Relaxed surfaces of YZnNi4 (F-43m)

Miller indices refer to the conventional cell with roughly a = 6.9 Å. A slab's termination, or an adsorbate's site, needn't be the most stable one. Unless it was free, the lattice is the bulk crystal's, which may come from another functional.

A (111) slab (8 Ni, 2 Y and 2 Zn atoms), relaxed in RPBE with the first 6 atoms held:
12
Lattice="4.9447 0 0 -2.4723 4.2822 0 0 0 21.8659" pbc="T T F"
Zn 2.472 1.427 6.682
Ni 0 2.855 6.919
Y 0 0 7.402
Ni 2.472 0.015 8.929
Ni 1.249 2.134 8.929
Ni 3.696 2.134 8.929
Zn 0 0 10.44
Ni 2.472 1.427 10.906
Y 0 2.855 11.502
Ni 1.226 0.708 12.856
Ni 3.719 0.708 12.856
Ni 2.472 2.867 12.856

A (111) slab (8 Ni, 2 Y and 2 Zn atoms), relaxed in RPBE with the first 6 atoms held:
12
Lattice="4.9447 0 0 -2.4723 4.2822 0 0 0 21.8659" pbc="T T F"
Ni 1.224 0.707 6.511
Ni 3.72 0.707 6.511
Ni 2.472 2.869 6.511
Y 0 2.855 7.919
Ni 2.472 1.427 8.44
Zn 0 0 8.929
Ni 2.472 0.011 10.44
Ni 1.245 2.136 10.44
Ni 3.699 2.136 10.44
Y 0 0 11.965
Ni 0 2.855 12.45
Zn 2.472 1.427 12.683

A (111) slab with H added as an adsorbate (1 H, 24 Ni, 6 Y and 6 Zn atoms), relaxed in RPBE with the first 18 atoms held:
37
Lattice="0 8.5644 0 -7.417 4.2822 0 0 0 21.8659" pbc="T T F"
Zn -2.472 1.427 6.682
Zn -4.945 5.71 6.682
Zn 0 5.71 6.682
Ni -4.945 2.855 6.919
Ni 0 2.855 6.919
Ni -2.472 7.137 6.919
Y 0 0 7.402
Y -2.472 4.282 7.402
Y -4.945 8.564 7.402
Ni -3.696 2.134 8.929
Ni -1.249 2.134 8.929
Ni -4.945 4.297 8.929
Ni 0 4.297 8.929
Ni -6.168 6.416 8.929
Ni -3.721 6.416 8.929
Ni -1.223 6.416 8.929
Ni -2.472 8.579 8.929
Ni -6.194 10.698 8.929
Zn -2.476 4.281 10.44
Zn -4.947 8.565 10.44
Zn -0.004 8.564 10.429
Ni -4.953 5.704 10.91
Ni 0 5.717 10.91
Ni -2.467 9.988 10.91
Y -0.003 2.846 11.504
Y -2.468 7.14 11.505
Y -4.957 11.425 11.505
Ni -2.486 2.869 12.847
Ni -1.25 4.981 12.842
Ni -4.943 7.15 12.847
Ni -3.731 9.279 12.844
Ni -6.184 4.999 12.898
Ni -3.699 4.999 12.851
Ni -0.006 7.134 12.898
Ni -6.18 9.265 12.852
Ni -1.246 9.282 12.901
H -0.008 8.565 13.843

A (111) slab with H added as an adsorbate (1 H, 24 Ni, 6 Y and 6 Zn atoms), relaxed in RPBE with the first 18 atoms held:
37
Lattice="0 8.5644 0 -7.417 4.2822 0 0 0 21.8659" pbc="T T F"
Zn -2.472 1.427 6.682
Zn -4.945 5.71 6.682
Zn 0 5.71 6.682
Ni -4.945 2.855 6.919
Ni 0 2.855 6.919
Ni -2.472 7.137 6.919
Y 0 0 7.402
Y -2.472 4.282 7.402
Y -4.945 8.564 7.402
Ni -3.696 2.134 8.929
Ni -1.249 2.134 8.929
Ni -4.945 4.297 8.929
Ni 0 4.297 8.929
Ni -6.168 6.416 8.929
Ni -3.721 6.416 8.929
Ni -1.223 6.416 8.929
Ni -2.472 8.579 8.929
Ni -6.194 10.698 8.929
Zn -2.464 4.281 10.438
Zn -4.941 8.572 10.438
Zn -0.002 8.563 10.438
Ni -2.47 1.429 10.897
Ni -4.943 5.711 10.92
Ni -7.415 9.993 10.897
Y -4.941 2.86 11.499
Y -7.411 7.137 11.499
Y -2.472 7.137 11.499
Ni -1.224 0.706 12.842
Ni -2.464 2.869 12.842
Ni -1.24 4.988 12.843
Ni 0 7.152 12.842
Ni -6.164 9.278 12.842
Ni -3.717 9.278 12.843
Ni -6.205 4.982 12.902
Ni -3.676 4.982 12.9
Ni -4.941 7.172 12.9
H -4.939 5.713 13.763

A (111) slab with H added as an adsorbate (1 H, 24 Ni, 6 Y and 6 Zn atoms), relaxed in RPBE with the first 18 atoms held:
37
Lattice="0 8.5644 0 -7.417 4.2822 0 0 0 21.8659" pbc="T T F"
Ni -1.224 0.707 6.511
Ni -2.472 2.869 6.511
Ni -6.193 4.989 6.511
Ni -3.697 4.989 6.511
Ni -1.248 4.989 6.511
Ni -4.945 7.151 6.511
Ni 0 7.151 6.511
Ni -6.169 9.271 6.511
Ni -3.72 9.271 6.511
Y -4.945 2.855 7.919
Y 0 2.855 7.919
Y -2.472 7.137 7.919
Ni -2.472 1.427 8.44
Ni -4.945 5.71 8.44
Ni 0 5.71 8.44
Zn 0 0 8.929
Zn -2.472 4.282 8.929
Zn -4.945 8.564 8.929
Ni -1.255 2.142 10.441
Ni -0.011 4.298 10.441
Ni -6.179 6.422 10.378
Ni -1.225 6.429 10.439
Ni -2.471 8.576 10.441
Ni -6.19 10.698 10.441
Ni -3.708 10.693 10.439
Ni -4.946 4.3 10.45
Ni -3.724 6.415 10.45
Y -7.402 4.334 11.999
Y -2.448 4.268 11.966
Y -4.982 8.526 11.999
Ni -4.936 2.864 12.448
Ni -7.345 7.095 12.437
Ni -2.475 7.125 12.448
Zn -0.001 5.754 12.667
Zn -2.511 9.971 12.667
Zn -4.848 5.654 12.756
H -6.378 6.537 13.576

A (111) slab with N added as an adsorbate (1 N, 24 Ni, 6 Y and 6 Zn atoms), relaxed in RPBE with the first 18 atoms held:
37
Lattice="0 8.5644 0 -7.417 4.2822 0 0 0 21.8659" pbc="T T F"
Zn -2.472 1.427 6.682
Zn -4.945 5.71 6.682
Zn 0 5.71 6.682
Ni -4.945 2.855 6.919
Ni 0 2.855 6.919
Ni -2.472 7.137 6.919
Y 0 0 7.402
Y -2.472 4.282 7.402
Y -4.945 8.564 7.402
Ni -3.696 2.134 8.929
Ni -1.249 2.134 8.929
Ni -4.945 4.297 8.929
Ni 0 4.297 8.929
Ni -6.168 6.416 8.929
Ni -3.721 6.416 8.929
Ni -1.223 6.416 8.929
Ni -2.472 8.579 8.929
Ni -6.194 10.698 8.929
Zn 0 0 10.355
Zn -2.472 4.282 10.439
Zn -4.945 8.564 10.439
Ni -2.443 1.411 10.922
Ni -4.974 5.693 10.922
Ni 0 5.743 10.922
Y 0 2.848 11.501
Y -4.951 2.858 11.501
Y -2.466 7.141 11.501
Ni -2.481 2.884 12.842
Ni -3.679 4.988 12.842
Ni -1.258 4.974 12.842
Ni -4.936 7.167 12.842
Ni -6.159 9.256 12.842
Ni -3.738 9.271 12.842
Ni -1.311 0.757 13.042
Ni -6.106 5.039 13.042
Ni 0 7.05 13.042
N 0 0 13.928

A (111) slab with N added as an adsorbate (1 N, 24 Ni, 6 Y and 6 Zn atoms), relaxed in RPBE with the first 18 atoms held:
37
Lattice="0 8.5644 0 -7.417 4.2822 0 0 0 21.8659" pbc="T T F"
Zn -2.472 1.427 6.682
Zn -4.945 5.71 6.682
Zn 0 5.71 6.682
Ni -4.945 2.855 6.919
Ni 0 2.855 6.919
Ni -2.472 7.137 6.919
Y 0 0 7.402
Y -2.472 4.282 7.402
Y -4.945 8.564 7.402
Ni -3.696 2.134 8.929
Ni -1.249 2.134 8.929
Ni -4.945 4.297 8.929
Ni 0 4.297 8.929
Ni -6.168 6.416 8.929
Ni -3.721 6.416 8.929
Ni -1.223 6.416 8.929
Ni -2.472 8.579 8.929
Ni -6.194 10.698 8.929
Zn -2.452 4.271 10.439
Zn -4.944 8.587 10.439
Zn -0.02 8.553 10.439
Ni -2.472 1.427 10.902
Ni -4.944 5.71 10.906
Ni 0 5.71 10.902
Y -4.944 2.871 11.502
Y -7.402 7.129 11.502
Y -2.486 7.129 11.502
Ni -1.225 0.711 12.842
Ni -2.475 2.866 12.842
Ni -1.247 4.993 12.842
Ni -6.173 9.27 12.841
Ni -3.716 9.27 12.842
Ni -7.413 11.43 12.842
Ni -6.221 4.972 13.014
Ni -3.667 4.972 13.014
Ni -4.944 7.184 13.014
N -4.944 5.71 14.007
